Relaxed structures: amorphous Hf33Al30Y24Ta13 oxide

A learned potential made each cell by melting and quenching, and DFT then relaxed it at 0 K.

A cell of the glass, with its volume free (Al11Hf12O65Ta5Y8), relaxed in r2SCAN+rVV10:
101
Lattice="10.8483 0 0 0 10.8483 0 0 0 10.8483" pbc="T T T"
O 8.618 8.033 0.044
O 5.877 4.842 0.145
O 0.881 3.883 0.225
Al 2.305 2.837 0.281
Al 9.397 9.616 0.335
O 1.521 9.624 0.425
Ta 7.094 1.333 0.466
Al 7.584 4.66 0.62
O 3.563 4.01 0.783
O 10.275 6.298 0.892
O 8.518 0.132 1.171
O 4.236 10.755 1.15
Ta 2.423 0.123 1.32
Y 5.55 8.885 1.263
O 7.641 3.033 1.374
O 4.479 6.986 1.582
Y 1.256 5.493 1.69
O 1.904 1.94 1.827
Ta 4.733 5.138 1.764
O 7.431 5.936 1.854
O 10.153 9.182 1.925
Hf 9.055 7.296 2.118
O 6.252 1.066 2.244
O 7.465 8.665 2.354
O 1.635 7.52 2.83
O 5.814 4.081 2.959
O 3.182 5.334 3.064
O 1.856 10.548 3.124
Hf 8.596 10.148 3.195
O 4.673 9.02 3.293
Ta 6.902 2.454 3.412
O 9.301 5.833 3.536
O 0.881 4.199 3.575
Hf 3.516 7.392 3.737
O 8.388 1.281 3.764
Hf 0.714 9.027 3.833
Y 1.271 1.806 4.038
Hf 7.258 5.521 3.954
O 5.433 6.484 3.988
O 9.555 8.399 4.111
O 8.166 3.709 4.215
O 10.379 10.772 4.385
O 3.141 2.943 4.613
Al 2.457 4.575 4.631
Al 5.596 9.574 4.701
O 7.307 9.96 4.743
O 5.971 2.22 5.044
Hf 10.223 4.613 5.045
O 2.213 8.49 5.117
O 10.509 2.537 5.405
O 4.571 10.782 5.416
O 3.394 6.044 5.499
O 7.627 6.716 5.563
Hf 9.264 1.135 5.676
O 6.246 4.8 5.787
Al 5.172 6.321 5.834
O 10.381 6.457 5.765
O 5.078 8.273 5.874
O 2.078 0.955 6.028
Hf 4.015 1.734 5.968
O 1.286 4.62 6.002
Hf 9.099 7.98 6.126
Al 6.477 3.212 6.591
O 8.879 4.411 6.749
Y 3.148 9.675 6.837
Y 1.364 6.629 6.875
O 10.824 8.641 6.891
O 7.776 1.918 7.021
O 4.843 3.025 7.249
Al 7.452 5.662 7.167
O 9.932 0.221 7.301
O 7.688 9.014 7.264
Al 6.045 8.38 7.42
O 5.859 6.615 7.551
O 3.715 0.869 7.962
O 8.638 6.744 8.028
O 2.773 7.81 8.118
Y 1.533 1.459 8.154
O 6.865 4.171 8.202
O 5.338 9.794 8.168
Al 10.743 9.672 8.334
Y 7.794 10.834 8.43
Hf 8.788 3.389 8.537
O 1.587 10.181 8.515
O 10.742 2.926 8.624
O 0.402 5.684 8.732
O 2.542 3.446 9.169
Y 4.8 3.807 9.302
Al 0.928 4.177 9.345
O 0.221 8.19 9.459
O 9.575 10.247 9.585
Hf 4.497 0.1 9.693
Hf 9.705 6.68 9.727
O 8.111 1.867 9.758
Ta 2.189 8.242 9.911
O 8.711 4.76 10.102
O 5.443 1.92 10.286
O 3.936 9.031 10.262
O 2.597 1.177 10.405
O 6.478 10.475 10.438
O 2.238 6.672 10.81

A cell of the glass, with its volume free (Al11Hf12O64Ta4Y9), relaxed in r2SCAN+rVV10:
100
Lattice="10.7453 0 0 0 10.7453 0 0 0 10.7453" pbc="T T T"
O 6.168 1.437 0.19
Y 9.38 6.243 0.28
Hf 4.783 3.156 0.396
O 6.567 4.105 0.358
O 9.36 3.827 0.504
O 5.181 8.361 0.525
O 0.019 0.256 0.732
O 2.894 9.942 0.728
Al 9.344 9.882 0.855
O 10.068 8.322 1.434
O 7.648 10.018 1.491
O 3.422 2.309 1.59
O 0.303 5.419 1.607
O 2.318 7.549 1.635
Hf 6.895 7.998 1.62
Al 3.289 0.605 1.7
O 7.828 6.253 1.712
Ta 6.51 0.948 1.997
Ta 3.838 8.613 2.043
Al 10.118 3.962 2.086
O 4.862 10.579 2.226
Al 0.36 0.946 2.281
O 0.426 2.653 2.422
O 8.231 1.698 2.456
O 5.83 2.669 2.495
Al 1.608 6.158 2.539
O 5.08 7.348 2.803
O 1.994 0.555 2.901
O 3.004 5.129 2.854
O 9.984 10.649 3.116
O 8.893 4.406 3.298
Al 7.994 6.034 3.477
O 7.698 7.982 3.484
Y 2.329 3.058 3.65
O 6.501 5.091 3.728
Y 10.065 8.45 3.681
O 3.322 9.15 3.833
O 0.682 6.77 3.887
Al 8.626 0.659 4.004
Hf 7.305 3.216 3.972
O 6.766 0.879 4.156
Hf 4.547 5.642 4.161
O 0.731 4.136 4.796
O 8.962 2.159 4.896
O 3.999 3.845 4.9
O 9.069 6.591 4.851
Hf 2.334 10.678 4.916
O 4.047 1.126 5.016
Al 10.63 5.674 5.148
O 8.674 10.006 5.13
O 1.267 1.606 5.161
O 3.247 6.724 5.207
Al 5.604 0.357 5.373
O 0.635 9.553 5.414
O 5.828 9.408 5.509
O 5.841 6.665 5.731
O 6.507 3.491 5.827
Y 7.618 8.139 5.836
Hf 4.335 8.148 5.94
Hf 10.534 2.71 6.049
Al 9.95 10.193 6.292
Hf 4.681 2.913 6.506
O 9.567 4.528 6.454
O 0.544 6.388 6.645
O 3.023 9.68 6.619
O 5.664 1.058 7.017
O 10.087 0.941 7.098
O 9.674 8.776 7.249
O 2.871 2.192 7.36
Y 1.185 8.29 7.399
O 4.347 4.585 7.627
Y 6.652 5.271 7.602
O 7.507 7.344 7.922
O 4.49 7.776 7.874
O 0.372 3.159 8.102
Hf 10.542 5.226 8.076
O 6.675 3.077 8.546
O 7.416 9.789 8.491
Y 3.242 0.213 8.597
O 1.792 5.057 8.628
Al 8.81 8.45 8.811
O 1.291 10.057 8.815
Hf 6.539 0.818 8.86
Ta 2.443 3.222 8.917
Hf 3.648 6.082 8.962
O 8.607 4.93 9.052
O 10.268 7.082 9.18
Y 10.539 0.96 9.276
O 2.333 7.568 9.296
Hf 5.998 8.291 9.256
O 5.098 10.189 9.302
O 4.231 2.167 9.453
O 5.585 6.229 9.462
O 8.414 1.558 9.69
O 1.72 1.877 9.942
O 9.648 9.618 9.879
Ta 7.904 3.409 10.031
O 3.48 4.448 10.302
O 7.742 7.912 10.439
Y 1.12 8.776 10.648

A cell of the glass, with its volume free (Al10Hf12O65Ta5Y9), relaxed in r2SCAN+rVV10:
101
Lattice="10.8744 0 0 0 10.8744 0 0 0 10.8744" pbc="T T T"
Al 8.035 3.462 0.154
O 5.93 8.251 0.768
O 3.421 0.056 0.865
O 0.748 0.494 0.87
O 6.703 2.588 0.91
Hf 10.436 2.078 1.133
Hf 9.044 6.593 1.145
Al 4.97 2.92 1.247
Ta 5.408 6.323 1.426
O 10.728 7.924 1.488
O 9.047 3.742 1.649
O 1.657 4.877 1.554
O 4.826 4.563 1.684
O 3.523 6.839 1.83
O 7.218 5.671 1.901
Al 7.509 1.529 2.082
O 8.165 8.084 2.292
O 9.143 1.081 2.373
O 6.43 0.218 2.451
Y 2.271 0.656 2.592
O 4.239 2.086 2.633
O 0.698 2.498 2.781
Hf 6.435 9.076 2.826
O 9.601 5.933 2.995
O 5.391 7.388 3.192
Hf 0.653 8.607 3.217
O 2.623 9.314 3.274
O 7.052 2.572 3.46
Hf 8.056 4.379 3.462
Y 0.557 4.748 3.456
O 0.415 10.576 3.562
Ta 3.503 6.541 3.781
O 1.577 6.843 3.763
Al 8.639 7.564 3.936
Hf 5.443 1.149 4.057
O 2.653 4.729 4.26
O 5.208 9.979 4.331
Y 10.244 1.364 4.387
O 7.738 9.065 4.438
O 3.367 0.873 4.633
O 9.613 3.733 4.626
O 4.977 5.386 4.561
O 7.786 6.163 4.623
O 10.16 7.912 4.693
Hf 3.06 2.977 5.067
Hf 3.206 9.691 5.19
O 3.672 7.64 5.349
O 1.177 2.338 5.373
O 5.001 2.743 5.389
O 7.122 4.02 5.733
O 1.329 8.912 5.707
O 6.776 0.996 5.764
Ta 6.28 5.839 5.829
O 6.189 7.71 6.127
Al 0.217 7.578 6.164
Y 6.906 9.744 6.295
O 10.45 0.486 6.471
O 0.398 5.882 6.617
Y 9.292 4.398 6.802
Ta 6.283 2.536 6.875
O 4.641 9.689 6.864
O 2.312 10.816 6.898
O 2.846 3.335 7.035
Al 0.624 10.008 7.087
Al 4.695 7.838 7.176
O 4.836 5.912 7.26
Hf 1.201 1.899 7.366
O 7.595 5.775 7.48
O 8.005 2.571 7.64
Y 2.496 5.625 7.703
O 10.711 8.493 7.667
O 4.968 1.43 7.845
Al 3.834 0.081 7.864
O 10.597 3.021 7.877
O 3.17 7.703 8.034
O 7.891 10.068 8.305
O 5.508 3.736 8.374
Y 9.198 1.013 8.554
O 0.444 0.18 8.731
O 2.663 1.512 8.841
O 5.829 7.889 8.755
Al 3.924 2.855 8.94
Hf 6.225 5.595 8.95
O 2.843 4.225 9.477
O 3.951 10.227 9.46
O 1.728 6.446 9.664
Y 10.861 7.833 9.839
Hf 7.046 9.027 9.879
Y 3.545 7.962 10.141
Hf 1.924 0.093 10.231
O 7.61 4.897 10.18
O 1.665 9.05 10.308
O 4.924 6.129 10.427
O 8.638 7.921 10.406
O 8.976 2.059 10.472
O 4.49 2.189 10.565
O 0.667 3.01 10.577
O 6.44 10.746 10.622
Al 4.807 0.406 10.691
Ta 1.286 4.77 10.676
O 10.4 5.697 10.687

A cell of the glass, with its volume free (Al11Hf11O63Ta5Y8), relaxed in r2SCAN+rVV10:
98
Lattice="10.6435 0 0 0 10.6435 0 0 0 10.6435" pbc="T T T"
O 0.449 3.58 0.048
O 5.942 8.987 0.138
O 8.454 3.359 0.239
O 9.513 6.627 0.183
O 3.011 3.015 0.274
Al 9.69 10.31 0.391
O 5.757 3.538 0.571
O 2.631 5.542 0.59
Al 2.69 7.29 0.587
Al 1.819 4.107 1.007
Al 0.089 7.602 0.964
O 0.208 0.815 1.058
Y 7.498 5.219 1.101
O 3.296 0.523 1.346
O 5.242 6.156 1.256
O 3.675 8.634 1.295
O 6.289 1.26 1.535
Hf 4.444 2.251 1.557
O 9.814 8.983 1.589
O 1.504 7.322 1.979
Hf 5.635 8.061 1.96
Y 9.892 2.559 2.174
O 7.515 7.387 2.202
O 1.241 3.658 2.609
O 3.806 3.999 2.775
O 9.008 4.595 2.821
Al 4.82 5.428 2.79
O 5.322 9.687 3.115
O 8.148 1.624 3.245
Hf 8.893 8.372 3.328
Ta 6.388 0.706 3.37
O 6.341 4.827 3.368
O 4.604 1.482 3.498
Y 3.147 10.232 3.516
O 10.311 6.873 3.647
O 4.669 7.03 3.627
Al 1.434 7.051 3.674
O 7.711 9.869 3.718
Al 2.401 4.067 3.874
O 10.396 1.99 4.388
O 2.328 5.748 4.393
Ta 9.173 5.387 4.496
O 1.847 8.484 4.559
O 10.094 9.658 4.581
Hf 8.929 0.64 4.936
O 8.209 7.143 4.963
Al 6.23 4.614 5.075
O 2.056 0.645 5.175
O 6.772 0.989 5.308
O 10.633 4.766 5.357
O 2.464 3.392 5.521
O 7.902 4.424 5.634
Hf 4.665 7.547 5.615
O 5.133 3.424 5.689
O 4.201 9.619 5.651
Al 0.628 9.023 5.784
Hf 0.881 2.144 6.088
O 5.739 5.896 6.201
Al 8.237 8.121 6.487
Al 2.988 0.119 6.621
O 6.264 8.369 6.596
O 8.159 9.924 6.642
O 9.918 1.036 6.706
Y 1.763 5.33 6.689
O 10.068 8.069 6.73
Hf 6.022 10.408 6.799
O 4.518 1.069 6.906
O 3.281 7.126 6.919
O 1.742 9.534 7.108
Ta 4.117 2.929 7.155
O 2.348 1.623 7.622
O 0.453 3.536 7.645
Y 7.277 4.742 7.827
O 3.21 4.375 8.046
O 8.002 7.28 8.042
O 1.04 6.701 8.158
Hf 8.879 0.357 8.36
O 5.523 3.242 8.447
O 6.841 0.534 8.461
O 8.211 2.666 8.478
Hf 2.418 8.178 8.494
O 4.601 9.476 8.499
O 9.313 5.163 8.626
Hf 9.877 7.202 8.867
Y 5.989 7.76 8.923
O 10.417 1.48 9.165
Ta 9.917 3.4 9.171
O 9.664 9.372 9.415
O 6.407 5.715 9.563
O 3.8 7.223 9.694
O 2.512 9.984 9.699
Y 4.367 4.846 9.957
Y 1.722 1.352 10.109
Hf 6.873 2.007 10.138
O 4.87 1.157 10.177
O 1.212 7.899 10.265
O 8.295 0.607 10.519
Ta 4.259 10.042 10.463

A cell of the glass, with its volume free (Al11Hf12O64Ta4Y9), relaxed in r2SCAN+rVV10:
100
Lattice="10.5542 0 0 0 10.5542 0 0 0 10.5542" pbc="T T T"
O 5.952 7.04 0.069
O 5.016 1.977 0.335
O 7.361 0.698 0.427
Hf 3.938 6.599 0.389
O 10.487 10.486 0.393
O 9.084 2.727 0.505
O 4.819 4.631 0.616
O 8.408 6.316 0.67
O 2.424 1.273 0.796
O 2.673 8.368 0.986
Hf 0.297 1.869 1.138
O 5.164 9.843 1.087
O 8.079 8.949 1.377
O 7.173 4.412 1.729
O 2.242 5.772 1.73
Al 9.803 5.876 1.723
Hf 5.475 3.166 2.121
O 10.331 4.204 2.148
Al 1.733 7.391 2.133
O 3.37 3.227 2.163
O 4.636 7.303 2.17
O 0.007 7.473 2.222
Al 8.652 3.14 2.284
Al 4.163 9.014 2.303
Y 6.948 7.022 2.363
O 9.404 1.27 2.468
Y 7.056 0.018 2.661
Al 2.966 1.486 2.723
O 7.142 2.216 2.74
O 1.234 2.152 2.945
O 4.885 1.266 2.991
Hf 1.742 4.252 3.02
O 2.901 10.184 3.024
O 8.848 6.182 3.347
O 2.146 7.738 3.829
Al 9.684 7.953 3.8
O 5.317 9.318 3.78
O 5.538 3.823 3.987
O 7.921 8.482 3.978
O 8.909 3.283 4.135
O 0.121 9.581 4.083
Al 1.854 9.425 4.243
O 3.115 5.329 4.27
O 5.938 6.483 4.425
Y 9.901 1.096 4.558
O 3.06 1.809 4.666
O 0.78 4.941 4.656
O 7.508 0.559 4.771
Al 4.79 5.172 4.788
Hf 4.525 0.458 4.884
Hf 7.094 2.677 4.888
Al 1.78 6.401 5.044
Y 9.212 5.141 5.295
O 10.438 7.219 5.304
Hf 6.311 8.208 5.312
O 2.818 9.85 5.666
O 5.501 1.848 6.036
O 7.236 4.344 6.033
O 0.593 2.215 6.052
O 4.345 4.496 6.387
O 5.314 9.764 6.423
O 8.429 2.075 6.618
Y 2.693 2.712 6.628
O 2.496 7.063 6.554
O 9.797 10.414 6.74
O 5.037 7.309 6.83
O 7.584 8.279 6.907
Y 7.422 0.131 7.092
Y 10.398 8.323 7.21
Hf 3.506 8.825 7.317
O 1.85 4.585 7.45
Ta 10.234 1.633 7.614
Y 5.974 3.42 7.67
Hf 3.6 5.747 7.786
O 10.339 6.213 8.142
O 1.676 8.994 8.165
O 10.097 3.423 8.449
O 1.278 1.208 8.509
Hf 6.287 7.489 8.513
O 3.833 2.922 8.561
O 6.42 1.368 8.686
O 5.441 5.408 8.68
O 7.796 6.261 8.821
O 8.918 0.806 9.007
O 3.964 7.544 9.024
O 4.024 10.245 8.95
Ta 0.765 4.732 9.062
O 6.817 9.393 9.288
O 7.33 3.577 9.37
O 9.457 8.432 9.371
Al 9.318 6.667 9.625
O 2.743 5.272 9.667
Al 7.937 2.046 9.88
Ta 5.484 0.281 10.025
Y 1.971 10.065 10.007
Hf 3.307 3.185 10.442
Hf 6.817 5.158 10.382
Ta 8.733 9.824 10.44
O 1.258 3.365 10.463
O 0.085 5.85 10.548

A cell of the glass, with its volume free (Al10Hf12O65Ta5Y9), relaxed in r2SCAN+rVV10:
101
Lattice="10.7934 0 0 0 10.7934 0 0 0 10.7934" pbc="T T T"
O 3.151 1.833 0.174
Ta 6.235 4.71 0.165
O 6.245 6.775 0.24
Al 8.686 8.835 0.202
O 0.124 4.605 0.343
O 5.97 2.892 0.43
Ta 1.098 9.01 0.487
O 4.216 5.15 0.614
O 8.078 4.916 0.688
O 9.676 2.393 0.822
Y 4.006 10.676 0.751
Y 7.52 1.463 1.249
Y 1.932 5.653 1.162
O 3.04 7.776 1.168
O 8.988 7.516 1.415
Y 1.146 1.972 1.526
O 8.098 10.039 1.496
O 1.742 10.612 1.542
Hf 9.61 4.208 1.964
O 5.623 0.633 2.101
Hf 7.29 6.683 2.096
O 2.515 3.693 2.188
O 0.49 8.453 2.244
O 6.037 4.962 2.322
Al 4.22 4.422 2.419
O 0.382 5.686 2.675
O 5.659 7.64 2.886
O 8.198 2.816 3.01
O 10.091 0.579 3.054
O 3.736 9.804 3.08
O 0.088 3.188 3.232
O 8.619 5.53 3.208
O 3.313 5.826 3.167
Hf 10.074 7.207 3.469
Hf 3.646 7.794 3.481
Hf 8.628 10.018 3.494
Al 5.187 10.648 3.559
O 8.088 7.956 3.694
O 4.735 3.367 3.773
Y 1.252 10.168 3.836
Y 6.819 4.17 4.301
Y 1.643 4.666 4.346
O 6.568 9.788 4.285
O 2.405 1.339 4.363
Hf 9.69 2.179 4.528
Al 6.43 7.927 4.495
O 1.952 8.078 4.475
O 10.119 9.08 4.54
Al 3.894 2.215 4.745
O 5.066 0.918 4.996
O 8.358 0.615 5.079
O 6.705 6.278 5.121
O 10.614 6.098 5.226
O 4.786 8.154 5.29
O 0.224 0.903 5.473
O 8.595 3.627 5.581
O 0.415 3.342 5.918
Al 1.613 1.877 6.022
O 3.017 3.063 6.027
O 2.61 5.712 6.119
Hf 6.594 0.17 6.17
O 5.445 4.522 6.603
Hf 9.904 4.771 6.65
Y 1.285 7.464 6.566
Y 9.881 10.297 6.704
Al 6.529 5.838 6.829
O 7.774 9.373 6.779
O 1.103 9.637 6.851
Al 4.745 8.368 7.042
O 6.85 1.703 7.286
O 8.25 6.011 7.312
Hf 3.603 4.64 7.453
O 9.892 8.17 7.47
O 5.395 9.971 7.558
O 2.263 1.007 7.678
O 6.121 7.372 7.658
O 3.156 8.49 7.664
O 0.327 5.899 7.896
Ta 8.176 7.886 8.034
Al 2.266 9.973 8.073
O 9.9 1.138 8.15
O 4.276 2.786 8.502
O 9.628 4.004 8.689
O 2.04 3.922 8.775
O 3.933 6.1 8.838
Hf 6.181 2.374 9.004
O 6.509 4.43 9.134
Ta 2.555 2.214 9.224
Al 5.982 9.932 9.257
Ta 9.765 2.315 9.543
O 7.602 9.267 9.502
Hf 10.343 5.878 9.685
O 8.867 7.232 9.738
O 2.212 9.881 9.848
O 5.557 0.667 9.93
O 7.969 1.78 9.877
O 0.795 1.867 10.065
O 4.881 9.016 10.232
Hf 4.343 7.14 10.459
O 0.944 7.152 10.462
O 10.271 9.544 10.606
